Relaxed structures from a DFT study of atomic Cl adsorbed on bare NiAl(110)

They can include metastable forms and reference structures, such as a clean host or a free molecule. Learned potentials proposed many of the starting structures, and made any amorphous part.

A slab (Al32ClNi32), relaxed in r2SCAN+rVV10 with the first 32 atoms held:
65
Lattice="11.4299 0 0 -5.7149 8.0822 0 0 0 23" pbc="T T F"
Al 1.429 0 5
Al 4.286 0 5
Al 7.144 0 5
Al 10.001 0 5
Ni 0 2.021 5
Ni 2.857 2.021 5
Ni 5.715 2.021 5
Ni 8.572 2.021 5
Al -1.429 4.041 5
Al 1.429 4.041 5
Al 4.286 4.041 5
Al 7.144 4.041 5
Ni -2.857 6.062 5
Ni 0 6.062 5
Ni 2.857 6.062 5
Ni 5.715 6.062 5
Ni 0 0 7.021
Ni 2.857 0 7.021
Ni 5.715 0 7.021
Ni 8.572 0 7.021
Al -1.429 2.021 7.021
Al 1.429 2.021 7.021
Al 4.286 2.021 7.021
Al 7.144 2.021 7.021
Ni -2.857 4.041 7.021
Ni 0 4.041 7.021
Ni 2.857 4.041 7.021
Ni 5.715 4.041 7.021
Al -4.286 6.062 7.021
Al -1.429 6.062 7.021
Al 1.429 6.062 7.021
Al 4.286 6.062 7.021
Al 1.436 0.013 9.036
Al 4.283 0.013 9.035
Al 7.134 0.008 9.026
Al 10.009 0.009 9.026
Ni -0.004 2.029 9
Ni 2.86 2.041 9.047
Ni 5.721 2.029 9.006
Ni 8.568 2.03 9.007
Al -1.44 4.045 9.023
Al 7.154 4.046 9.022
Ni -2.857 6.072 9.02
Ni -0.016 6.063 9.015
Ni 5.73 6.064 9.014
Al 1.436 4.051 9.056
Al 4.281 4.052 9.057
Ni 2.857 6.074 9.088
Ni 0 0.005 10.939
Ni 2.858 0.007 10.947
Ni 5.715 0.003 10.94
Ni 8.571 0.024 10.897
Ni -2.857 4.046 10.939
Ni -0.048 4.045 10.916
Ni 5.768 4.05 10.916
Ni 2.859 4.002 11.004
Al 1.404 2.008 11.124
Al 4.318 2.006 11.128
Al 7.143 2.02 11.149
Al 9.996 2.021 11.139
Al 4.325 6.094 11.148
Al -4.279 6.073 11.156
Al -1.433 6.073 11.159
Al 1.391 6.091 11.151
Cl 2.882 5.31 12.988

A slab (Al32ClNi32), relaxed in rev-vdW-DF2 with the first 32 atoms held:
65
Lattice="11.5225 0 0 -5.7612 8.1476 0 0 0 23.1863" pbc="T T F"
Al 1.441 0 5.04
Al 4.321 0 5.04
Al 7.202 0 5.04
Al 10.082 0 5.04
Ni 0 2.037 5.04
Ni 2.88 2.037 5.04
Ni 5.761 2.037 5.04
Ni 8.641 2.037 5.04
Al -1.441 4.074 5.04
Al 1.441 4.074 5.04
Al 4.321 4.074 5.04
Al 7.202 4.074 5.04
Ni -2.88 6.111 5.04
Ni 0 6.111 5.04
Ni 2.88 6.111 5.04
Ni 5.761 6.111 5.04
Ni 0 0 7.078
Ni 2.88 0 7.078
Ni 5.761 0 7.078
Ni 8.641 0 7.078
Al -1.441 2.037 7.078
Al 1.441 2.037 7.078
Al 4.321 2.037 7.078
Al 7.202 2.037 7.078
Ni -2.88 4.074 7.078
Ni 0 4.074 7.078
Ni 2.88 4.074 7.078
Ni 5.761 4.074 7.078
Al -4.321 6.111 7.078
Al -1.441 6.111 7.078
Al 1.441 6.111 7.078
Al 4.321 6.111 7.078
Al 1.451 0.011 9.096
Al 4.324 0.008 9.104
Al 7.191 0.01 9.096
Al 10.081 0.026 9.106
Ni 0.004 2.043 9.081
Ni 8.634 2.041 9.087
Ni 2.881 2.063 9.094
Ni 5.766 2.062 9.098
Al -1.44 4.077 9.112
Al 1.436 4.086 9.127
Al 4.324 4.092 9.121
Al 7.204 4.086 9.13
Ni -2.871 6.12 9.069
Ni -0.007 6.121 9.073
Ni 2.89 6.116 9.134
Ni 5.751 6.117 9.133
Ni 0.029 0.033 11.019
Ni 2.877 0.011 11.031
Ni 5.766 0.012 11.031
Ni 8.614 0.031 11.02
Ni -2.854 4.092 11.045
Ni -0.024 4.089 11.045
Ni 2.848 4.058 11.054
Ni 5.794 4.061 11.066
Al -1.443 2.044 11.248
Al 4.323 1.983 11.169
Al 1.428 2.052 11.245
Al -4.28 6.136 11.206
Al -1.437 6.132 11.244
Al 1.401 6.138 11.213
Al 4.32 6.251 11.236
Al 7.216 2.05 11.253
Cl 4.336 4.755 12.999

A slab (Al32ClNi32), relaxed in vdW-DF2 with the first 32 atoms held:
65
Lattice="11.7522 0 0 -5.8761 8.3101 0 0 0 23.6486" pbc="T T F"
Al 1.469 0 5.141
Al 4.407 0 5.141
Al 7.346 0 5.141
Al 10.283 0 5.141
Ni 0 2.078 5.141
Ni 2.938 2.078 5.141
Ni 5.876 2.078 5.141
Ni 8.814 2.078 5.141
Al -1.469 4.155 5.141
Al 1.469 4.155 5.141
Al 4.407 4.155 5.141
Al 7.346 4.155 5.141
Ni -2.938 6.233 5.141
Ni 0 6.233 5.141
Ni 2.938 6.233 5.141
Ni 5.876 6.233 5.141
Ni 0 0 7.219
Ni 2.938 0 7.219
Ni 5.876 0 7.219
Ni 8.814 0 7.219
Al -1.469 2.078 7.219
Al 1.469 2.078 7.219
Al 4.407 2.078 7.219
Al 7.346 2.078 7.219
Ni -2.938 4.155 7.219
Ni 0 4.155 7.219
Ni 2.938 4.155 7.219
Ni 5.876 4.155 7.219
Al -4.407 6.233 7.219
Al -1.469 6.233 7.219
Al 1.469 6.233 7.219
Al 4.407 6.233 7.219
Ni 0.004 2.083 9.242
Ni 2.934 2.073 9.242
Ni 5.88 2.073 9.244
Ni 8.81 2.083 9.244
Ni -2.934 6.233 9.244
Ni -0.004 6.233 9.244
Al 4.408 0.003 9.305
Al 10.282 0.003 9.313
Al -1.47 4.153 9.305
Al 1.463 4.16 9.296
Al 4.408 4.153 9.313
Al 7.351 4.158 9.295
Ni 2.955 6.233 9.299
Ni 5.859 6.233 9.299
Al -4.401 8.306 9.296
Al 1.463 8.308 9.295
Ni 0.018 0 11.245
Ni 2.921 4.157 11.245
Ni 5.896 4.159 11.245
Ni 2.918 8.307 11.245
Ni 2.942 0.009 11.268
Ni 5.873 0.007 11.267
Ni -2.935 4.149 11.267
Ni -0.004 4.147 11.268
Al 1.469 2.078 11.475
Al 4.412 2.09 11.47
Al 7.345 2.078 11.482
Al 10.279 2.066 11.47
Al -4.38 6.233 11.455
Al -1.469 6.233 11.472
Al 1.441 6.233 11.455
Al 4.407 6.233 11.813
Cl 4.407 6.237 14.018

A slab (Al32ClNi32), relaxed in RPBE with the first 32 atoms held:
65
Lattice="11.6665 0 0 -5.8332 8.2494 0 0 0 23.4761" pbc="T T F"
Al 1.459 0 5.104
Al 4.375 0 5.104
Al 7.292 0 5.104
Al 10.208 0 5.104
Ni 0 2.063 5.104
Ni 2.916 2.063 5.104
Ni 5.833 2.063 5.104
Ni 8.749 2.063 5.104
Al -1.459 4.125 5.104
Al 1.459 4.125 5.104
Al 4.375 4.125 5.104
Al 7.292 4.125 5.104
Ni -2.916 6.188 5.104
Ni 0 6.188 5.104
Ni 2.916 6.188 5.104
Ni 5.833 6.188 5.104
Ni 0 0 7.166
Ni 2.916 0 7.166
Ni 5.833 0 7.166
Ni 8.749 0 7.166
Al -1.459 2.063 7.166
Al 1.459 2.063 7.166
Al 4.375 2.063 7.166
Al 7.292 2.063 7.166
Ni -2.916 4.125 7.166
Ni 0 4.125 7.166
Ni 2.916 4.125 7.166
Ni 5.833 4.125 7.166
Al -4.375 6.188 7.166
Al -1.459 6.188 7.166
Al 1.459 6.188 7.166
Al 4.375 6.188 7.166
Al 1.471 0.007 9.214
Al 4.383 0.016 9.225
Al 7.286 0.012 9.223
Al 10.199 0.016 9.227
Ni 0 2.064 9.19
Ni 2.912 2.079 9.182
Ni 5.84 2.087 9.217
Ni 8.747 2.071 9.191
Al -1.455 4.128 9.226
Al 1.434 4.133 9.207
Ni -2.892 6.194 9.172
Ni 0 6.201 9.188
Ni 2.917 6.185 9.235
Al 4.386 4.139 9.259
Al 7.289 4.14 9.258
Ni 5.814 6.198 9.27
Ni 2.82 4.118 11.134
Ni 0.018 0.019 11.15
Ni 2.925 0.018 11.179
Ni 5.836 0.025 11.184
Ni 8.732 0.023 11.179
Ni -2.872 4.145 11.186
Ni -0.008 4.134 11.187
Al 4.359 2.051 11.313
Ni 5.861 4.12 11.259
Al -4.309 6.222 11.304
Al -1.458 2.064 11.368
Al 1.447 2.062 11.365
Al 7.315 2.078 11.364
Al -1.443 6.211 11.364
Al 1.431 6.215 11.363
Al 4.347 6.269 11.432
Cl 4.973 5.154 13.354
